Relaxed point defects in SiN2 (Pa-3)

Each is one defect in a periodic cell, named by the atoms that it adds and removes. Nearby atoms may have rearranged, and its site needn't be the most stable one. Unless it was free, the lattice is the bulk crystal's, which may come from another functional.

Sb in place of one Si atom (N72SbSi35, charge +1), loosely relaxed in r2SCAN:
108
Lattice="0 -4.4401 -8.8802 -8.8802 0 4.4401 -4.4401 8.8802 0" pbc="T T T"
N -2.64 -2.649 -7.083
N -4.011 -0.429 -7.085
N -3.979 3.979 -6.965
Si -4.438 -2.22 -6.659
Si -2.217 -0.001 -6.66
Si -4.434 2.19 -6.628
Si -6.687 4.433 -6.635
N -4.858 -4.017 -6.239
N -6.234 -1.79 -6.238
N -1.794 -1.797 -6.231
N -4.861 0.417 -6.234
N -6.232 2.639 -6.237
N -4.866 4.865 -6.215
N -6.964 -3.982 -4.899
N -8.448 -1.778 -4.872
N -4.008 -1.797 -4.865
N -7.079 0.427 -4.868
N -2.644 0.425 -4.871
N -8.45 2.642 -4.868
N -4.015 2.634 -4.854
N -7.084 4.863 -4.86
Si -6.624 -2.194 -4.439
Si -2.22 -2.219 -4.441
Si -8.87 0.011 -4.444
Si -4.436 -0.003 -4.44
Si -11.072 2.188 -4.445
Si -6.657 2.214 -4.437
Si -8.865 4.435 -4.435
Si -4.44 4.434 -4.426
N -4.852 -2.644 -4.01
N -9.334 -2.529 -3.982
N -10.674 -0.423 -4.016
N -6.23 -0.422 -4.016
N -1.795 -0.43 -4.025
N -9.296 1.792 -4.016
N -4.864 1.788 -4.008
N -10.653 4.009 -4.012
N -6.233 4.01 -4.014
N -4.864 6.234 -4.018
N -7.086 -2.651 -2.649
N -8.447 -0.418 -2.644
N -4.021 -0.428 -2.647
N -11.519 1.796 -2.647
N -7.083 1.794 -2.645
N -2.648 1.794 -2.645
N -8.447 4.014 -2.645
N -4.014 4.006 -2.645
N -7.08 6.234 -2.645
Si -2.247 -0.002 -2.254
Si -8.876 -2.19 -2.194
Si -6.657 0.004 -2.221
Si -8.872 2.22 -2.22
Si -4.443 2.215 -2.223
Si -11.07 4.439 -2.188
Si -6.658 4.433 -2.221
Si -4.44 6.626 -2.248
Si -8.878 6.659 -2.221
N -6.236 -1.798 -1.798
N -9.301 0.429 -1.798
N -4.869 0.422 -1.798
N -10.666 2.643 -1.796
N -6.233 2.642 -1.796
N -1.795 2.641 -1.794
N -9.295 4.864 -1.796
N -4.868 4.853 -1.799
N -6.23 7.087 -1.794
N -3.981 6.964 -0.461
N -8.452 -1.797 -0.424
N -7.083 0.426 -0.429
N -2.663 0.428 -0.43
N -8.451 2.649 -0.435
N -4.02 2.644 -0.427
N -11.52 4.866 -0.416
N -7.085 4.859 -0.427
N -2.64 4.859 -0.425
N -8.463 7.08 -0.432
Si -8.875 0.002 -0.016
Si -4.452 0.001 -0.008
Si -11.098 2.218 -0.001
Si -6.658 2.222 -0.005
Si -2.244 2.249 0.003
Si -8.878 4.439 -0.002
Si -4.445 4.426 0.002
Si -6.691 6.631 -0.004
Si -11.095 6.655 -0.001
N -6.233 -0.426 0.417
N -9.3 1.802 0.412
N -4.865 1.794 0.426
N -10.67 4.011 0.429
N -6.236 4.009 0.424
N -9.307 6.232 0.423
N -4.867 6.214 0.429
N -6.352 8.419 0.456
N -8.449 -0.428 1.774
N -7.084 1.797 1.795
N -8.453 4.021 1.792
N -11.523 6.234 1.788
N -7.083 6.226 1.796
N -8.457 8.454 1.796
Si -6.627 0.003 2.192
Si -8.881 2.247 2.185
Si -11.099 4.438 2.218
Si -6.657 4.438 2.218
Si -8.879 6.657 2.217
N -9.337 0.458 2.524
N -9.304 4.866 2.643
N -10.676 7.085 2.641
Sb -13.317 8.877 4.439

Sb in place of one Si atom (N72SbSi35, charge -1), loosely relaxed in r2SCAN:
108
Lattice="0 -4.4401 -8.8802 -8.8802 0 4.4401 -4.4401 8.8802 0" pbc="T T T"
N -2.645 -2.64 -7.073
N -4.011 -0.425 -7.073
N -4.036 3.876 -6.919
Si -2.206 0.001 -6.655
Si -4.437 -2.218 -6.644
Si -6.661 -0.007 -6.644
Si -4.448 2.173 -6.608
Si -6.683 4.432 -6.63
N -4.837 -4.009 -6.232
N -6.24 -1.782 -6.217
N -1.786 -1.796 -6.225
N -4.861 0.414 -6.219
N -6.238 2.625 -6.21
N -4.897 4.819 -6.199
N -6.919 -4.033 -4.996
N -8.497 -1.762 -4.896
N -2.64 0.429 -4.867
N -8.442 2.642 -4.858
N -4.015 -1.793 -4.847
N -7.075 0.421 -4.848
N -4.016 2.629 -4.837
N -7.085 4.866 -4.846
Si -11.073 2.195 -4.451
Sb -8.794 -4.351 -4.354
Si -6.664 -2.239 -4.385
Si -2.218 -2.212 -4.43
Si -8.867 0.01 -4.435
Si -4.438 -0.007 -4.415
Si -6.657 2.208 -4.414
Si -8.865 4.444 -4.423
Si -4.439 4.446 -4.426
N -10.641 3.982 -4.055
N -4.863 -2.639 -3.986
N -9.441 -2.478 -4.034
N -10.686 -0.403 -4.014
N -6.233 -0.439 -3.996
N -1.786 -0.421 -4.02
N -9.292 1.791 -4.011
N -4.864 1.79 -3.99
N -6.235 4.016 -3.998
N -4.855 6.244 -4.019
N -7.387 -2.947 -2.943
N -2.643 1.814 -2.654
N -8.431 -0.425 -2.639
N -3.992 -0.388 -2.634
N -11.516 1.792 -2.643
N -7.079 1.791 -2.628
N -8.455 4.027 -2.634
N -4.015 4.021 -2.642
N -7.085 6.25 -2.634
Si -8.833 -2.224 -2.238
Si -4.501 -2.17 -2.168
Si -6.609 -0.06 -2.17
Si -2.225 0.011 -2.234
Si -8.87 2.225 -2.215
Si -4.436 2.229 -2.218
Si -11.12 4.485 -2.224
Si -6.666 4.452 -2.213
Si -4.429 6.653 -2.241
N -9.29 0.425 -1.795
N -4.815 0.492 -1.787
N -10.667 2.653 -1.8
N -6.234 2.655 -1.788
N -1.804 2.668 -1.809
N -9.316 4.879 -1.795
N -4.866 4.869 -1.796
N -6.22 7.097 -1.789
N -6.049 -1.607 -1.612
N -8.442 -1.796 -0.442
N -2.649 0.437 -0.419
N -7.074 0.454 -0.396
N -8.452 2.662 -0.431
N -4.021 2.668 -0.417
N -11.523 4.887 -0.43
N -7.08 4.869 -0.42
N -2.645 4.878 -0.426
N -3.979 6.995 -0.447
N -8.393 7.087 -0.382
Si -11.05 6.705 -0.071
Si -8.864 0.002 -0.013
Si -4.441 0.001 -0.009
Si -11.097 2.231 -0.006
Si -6.657 2.232 0.007
Si -2.264 2.266 -0.009
Si -4.445 4.444 0.006
Si -8.883 4.459 -0.006
Si -6.665 6.652 0.014
N -9.302 1.812 0.412
N -4.861 1.813 0.436
N -10.674 4.03 0.418
N -6.233 4.019 0.432
N -9.271 6.244 0.445
N -4.861 6.221 0.431
N -6.222 -0.374 0.473
N -6.314 8.442 0.466
N -8.449 -0.419 1.778
N -7.086 1.815 1.803
N -8.455 4.028 1.791
N -11.511 6.241 1.771
N -7.075 6.219 1.816
N -8.439 8.459 1.806
Si -6.613 0.003 2.184
Si -8.887 2.253 2.189
Si -11.097 4.459 2.206
Si -8.87 6.66 2.221
N -9.324 0.467 2.549
N -9.302 4.874 2.645
N -10.662 7.079 2.63

Sb in place of one Si atom (N72SbSi35, charge -3), loosely relaxed in r2SCAN:
108
Lattice="0 -4.4401 -8.8802 -8.8802 0 4.4401 -4.4401 8.8802 0" pbc="T T T"
N -2.662 -2.642 -7.06
N -4.015 -0.437 -7.082
N -3.938 3.928 -6.862
Si -4.454 -2.221 -6.658
Si -2.218 -0.023 -6.65
Si -4.417 2.203 -6.633
Si -6.716 4.421 -6.635
N -6.245 -1.76 -6.262
N -4.896 -4.011 -6.241
N -1.816 -1.805 -6.196
N -4.86 0.415 -6.231
N -6.23 2.615 -6.236
N -4.863 4.846 -6.195
N -6.914 -3.951 -4.94
N -8.464 -1.755 -4.864
N -4.048 -1.799 -4.881
N -7.08 0.427 -4.871
N -2.645 0.41 -4.862
N -8.454 2.624 -4.876
N -7.099 4.81 -4.917
N -4.019 2.617 -4.837
Si -6.661 -2.228 -4.46
Si -2.266 -2.264 -4.372
Si -8.872 -0.007 -4.444
Si -4.435 -0.018 -4.432
Si -11.067 2.17 -4.447
Si -6.659 2.206 -4.447
Si -2.22 2.21 -4.435
Si -8.885 4.444 -4.43
Si -4.454 4.441 -4.428
N -4.922 -2.633 -4.048
N -1.802 -0.454 -4.021
N -10.67 -0.445 -4.01
N -6.239 -0.43 -4.021
N -9.297 1.772 -4.025
N -4.868 1.769 -3.993
N -10.652 4.012 -4.031
N -6.251 3.983 -4.043
N -4.877 6.239 -3.99
N -9.368 -2.441 -3.938
N -7.281 6.034 -2.843
N -7.102 -2.659 -2.651
N -7.084 1.785 -2.654
N -8.5 3.95 -2.656
N -8.438 -0.415 -2.634
N -4.001 -0.437 -2.646
N -11.503 1.768 -2.635
N -2.662 1.795 -2.638
N -4.032 4.01 -2.647
Si -6.709 4.5 -2.271
Si -8.819 6.611 -2.274
Si -8.896 -2.217 -2.213
Si -6.652 -0.013 -2.226
Si -2.17 -0.04 -2.209
Si -8.882 2.214 -2.227
Si -4.446 2.213 -2.22
Si -11.11 4.421 -2.206
Si -4.48 6.67 -2.177
N -6.236 -1.81 -1.806
N -9.297 0.426 -1.795
N -4.87 0.411 -1.808
N -10.661 2.619 -1.788
N -6.24 2.647 -1.813
N -1.808 2.652 -1.795
N -9.33 4.826 -1.809
N -4.9 4.852 -1.809
N -5.951 7.368 -1.519
N -8.449 2.667 -0.473
N -3.84 6.793 -0.472
N -8.473 7.071 -0.472
N -8.466 -1.807 -0.426
N -7.079 0.431 -0.446
N -2.695 0.449 -0.374
N -4.025 2.65 -0.426
N -2.621 4.832 -0.421
N -11.524 4.872 -0.405
N -7.087 4.887 -0.446
Si -6.654 6.708 -0.052
Sb -4.541 8.781 -0.094
Si -8.879 -0.002 -0.009
Si -4.449 -0.005 -0.012
Si -6.663 2.239 -0.027
Si -2.223 2.235 0.029
Si -4.447 4.439 -0.007
Si -8.878 4.452 -0.029
Si -11.105 6.655 -0.008
N -6.235 -0.419 0.408
N -9.296 1.831 0.375
N -4.881 1.805 0.419
N -10.675 4.014 0.433
N -6.248 4.021 0.404
N -9.309 6.233 0.401
N -4.812 6.189 0.447
N -6.553 8.399 0.596
N -8.427 -0.366 1.74
N -7.085 1.831 1.765
N -8.458 4.029 1.777
N -11.524 6.237 1.773
N -7.08 6.209 1.787
N -8.5 8.457 1.806
Si -6.647 0.025 2.209
Si -8.883 2.261 2.161
Si -11.113 4.443 2.222
Si -6.656 4.451 2.201
Si -8.882 6.665 2.2
N -9.339 0.605 2.35
N -9.306 4.872 2.63
N -10.67 7.083 2.626

Sb in place of one Si atom (N72SbSi35, charge -2, atomic moments summing to 0.8 μB), loosely relaxed in r2SCAN:
108
Lattice="0 -4.4401 -8.8802 -8.8802 0 4.4401 -4.4401 8.8802 0" pbc="T T T"
N -2.648 -2.642 -7.069
N -4.011 -0.429 -7.072
N -4.009 3.852 -6.849
Si -2.207 -0.001 -6.657
Si -4.438 -2.221 -6.642
Si -6.661 -0.008 -6.643
Si -4.442 2.173 -6.602
Si -6.679 4.423 -6.641
N -4.829 -4.011 -6.238
N -6.24 -1.775 -6.223
N -1.79 -1.798 -6.219
N -4.86 0.41 -6.217
N -6.236 2.617 -6.207
N -4.895 4.812 -6.186
N -6.84 -3.997 -5.02
N -8.504 -1.752 -4.892
N -2.641 0.429 -4.869
N -8.44 2.639 -4.858
N -4.013 -1.794 -4.843
N -7.072 0.419 -4.846
N -4.019 2.619 -4.825
N -7.084 4.864 -4.848
Si -11.086 2.2 -4.46
Si -6.666 -2.255 -4.388
Si -2.215 -2.212 -4.43
Si -8.869 0.008 -4.434
Si -4.438 -0.01 -4.413
Si -6.657 2.205 -4.414
Si -8.865 4.444 -4.425
Si -4.439 4.445 -4.426
Sb -8.787 -4.344 -4.348
N -10.629 3.987 -4.062
N -4.856 -2.636 -3.977
N -9.464 -2.41 -4.001
N -10.692 -0.397 -4.015
N -6.232 -0.444 -3.995
N -1.79 -0.424 -4.027
N -9.294 1.792 -4.012
N -4.867 1.782 -3.979
N -6.238 4.013 -3.996
N -4.854 6.246 -4.016
N -7.377 -2.938 -2.932
N -2.651 1.818 -2.652
N -8.426 -0.419 -2.636
N -3.99 -0.387 -2.632
N -11.513 1.789 -2.643
N -7.08 1.791 -2.629
N -8.453 4.028 -2.633
N -4.018 4.018 -2.643
N -7.085 6.251 -2.634
Si -8.837 -2.227 -2.253
Si -4.5 -2.17 -2.167
Si -6.61 -0.061 -2.171
Si -2.216 0.016 -2.233
Si -8.871 2.226 -2.216
Si -4.437 2.228 -2.216
Si -11.137 4.48 -2.228
Si -6.666 4.454 -2.213
Si -4.426 6.656 -2.233
N -9.289 0.428 -1.796
N -4.818 0.492 -1.786
N -10.662 2.649 -1.801
N -6.235 2.656 -1.788
N -1.811 2.671 -1.807
N -9.318 4.878 -1.794
N -4.873 4.863 -1.8
N -6.219 7.098 -1.789
N -6.044 -1.602 -1.605
N -3.964 6.937 -0.475
N -8.443 -1.798 -0.447
N -2.661 0.434 -0.414
N -7.071 0.456 -0.398
N -8.453 2.667 -0.439
N -4.024 2.668 -0.416
N -11.521 4.891 -0.426
N -7.081 4.871 -0.42
N -2.647 4.882 -0.428
N -8.395 7.081 -0.386
Si -11.052 6.705 -0.07
Si -8.865 0.001 -0.015
Si -4.438 0 -0.01
Si -11.098 2.231 -0.005
Si -6.66 2.234 0.005
Si -2.261 2.27 -0.001
Si -4.447 4.446 0.006
Si -8.884 4.459 -0.006
Si -6.661 6.662 0.017
N -9.302 1.818 0.405
N -4.865 1.815 0.437
N -10.675 4.031 0.419
N -6.237 4.017 0.431
N -9.271 6.242 0.443
N -4.857 6.207 0.428
N -6.221 -0.372 0.472
N -6.365 8.417 0.484
N -8.452 -0.412 1.763
N -7.088 1.821 1.798
N -8.457 4.026 1.792
N -11.507 6.244 1.763
N -7.075 6.21 1.818
N -8.433 8.456 1.804
Si -6.608 0.011 2.186
Si -8.896 2.244 2.191
Si -11.098 4.461 2.207
Si -8.868 6.661 2.219
N -9.352 0.49 2.484
N -9.302 4.876 2.644
N -10.66 7.081 2.625

Sb in place of one Si atom (N72SbSi35, atomic moments summing to 0.7 μB), loosely relaxed in r2SCAN:
108
Lattice="0 -4.4401 -8.8802 -8.8802 0 4.4401 -4.4401 8.8802 0" pbc="T T T"
N -2.641 -2.642 -7.075
N -4.01 -0.425 -7.076
N -4.011 3.931 -6.953
Si -2.209 0.001 -6.656
Si -4.437 -2.215 -6.646
Si -6.658 -0.002 -6.647
Si -4.44 2.186 -6.618
Si -6.685 4.436 -6.628
N -4.849 -4.009 -6.229
N -6.237 -1.784 -6.221
N -1.786 -1.796 -6.227
N -4.86 0.419 -6.224
N -6.234 2.635 -6.222
N -4.882 4.843 -6.211
N -6.952 -4.009 -4.943
N -8.473 -1.772 -4.882
N -4.011 -1.791 -4.852
N -7.076 0.427 -4.852
N -2.641 0.43 -4.868
N -8.445 2.646 -4.86
N -4.014 2.636 -4.846
N -7.084 4.868 -4.85
Sb -8.856 -4.416 -4.418
Si -6.649 -2.216 -4.399
Si -2.217 -2.212 -4.435
Si -8.866 0.012 -4.436
Si -4.437 -0.001 -4.426
Si -11.07 2.193 -4.445
Si -6.655 2.215 -4.423
Si -8.866 4.444 -4.425
Si -4.437 4.444 -4.427
N -4.857 -2.636 -3.992
N -9.385 -2.513 -4.01
N -10.677 -0.413 -4.013
N -6.23 -0.427 -4
N -1.79 -0.422 -4.022
N -9.292 1.795 -4.01
N -4.862 1.793 -3.998
N -10.651 3.997 -4.033
N -6.233 4.017 -4.003
N -4.857 6.242 -4.017
N -7.255 -2.817 -2.814
N -8.435 -0.419 -2.637
N -4.002 -0.401 -2.637
N -11.517 1.797 -2.644
N -7.079 1.797 -2.633
N -2.645 1.807 -2.649
N -8.451 4.026 -2.636
N -4.014 4.017 -2.642
N -7.082 6.246 -2.637
Si -8.843 -2.211 -2.218
Si -4.465 -2.191 -2.191
Si -6.631 -0.019 -2.191
Si -2.236 0.007 -2.246
Si -8.871 2.227 -2.214
Si -4.438 2.227 -2.218
Si -6.662 4.445 -2.215
Si -11.098 4.475 -2.209
Si -4.434 6.64 -2.245
N -9.294 0.43 -1.794
N -4.836 0.467 -1.788
N -10.667 2.654 -1.798
N -6.232 2.653 -1.789
N -1.799 2.656 -1.8
N -9.306 4.878 -1.792
N -4.866 4.863 -1.796
N -6.224 7.095 -1.789
N -6.09 -1.646 -1.649
N -3.98 6.975 -0.455
N -8.444 -1.794 -0.433
N -7.077 0.447 -0.405
N -2.656 0.434 -0.422
N -8.452 2.66 -0.43
N -4.018 2.658 -0.418
N -11.519 4.882 -0.422
N -7.082 4.866 -0.42
N -2.64 4.869 -0.423
N -8.422 7.088 -0.398
Si -8.869 0.005 -0.014
Si -4.442 0.01 0.001
Si -11.096 2.229 -0.004
Si -6.658 2.231 0.005
Si -2.25 2.258 0
Si -4.444 4.435 0.007
Si -8.881 4.453 -0.001
Si -6.68 6.641 0.009
Si -11.071 6.685 -0.029
N -9.301 1.811 0.414
N -4.862 1.808 0.435
N -10.672 4.025 0.425
N -6.235 4.016 0.432
N -9.286 6.242 0.44
N -4.865 6.217 0.431
N -6.225 -0.391 0.454
N -6.338 8.429 0.464
N -8.45 -0.422 1.775
N -7.085 1.81 1.804
N -8.453 4.027 1.795
N -11.515 6.24 1.782
N -7.079 6.225 1.81
N -8.449 8.461 1.808
Si -6.622 0.008 2.194
Si -8.883 2.254 2.189
Si -11.097 4.45 2.215
Si -8.874 6.662 2.223
N -9.333 0.464 2.532
N -9.301 4.873 2.648
N -10.67 7.085 2.639
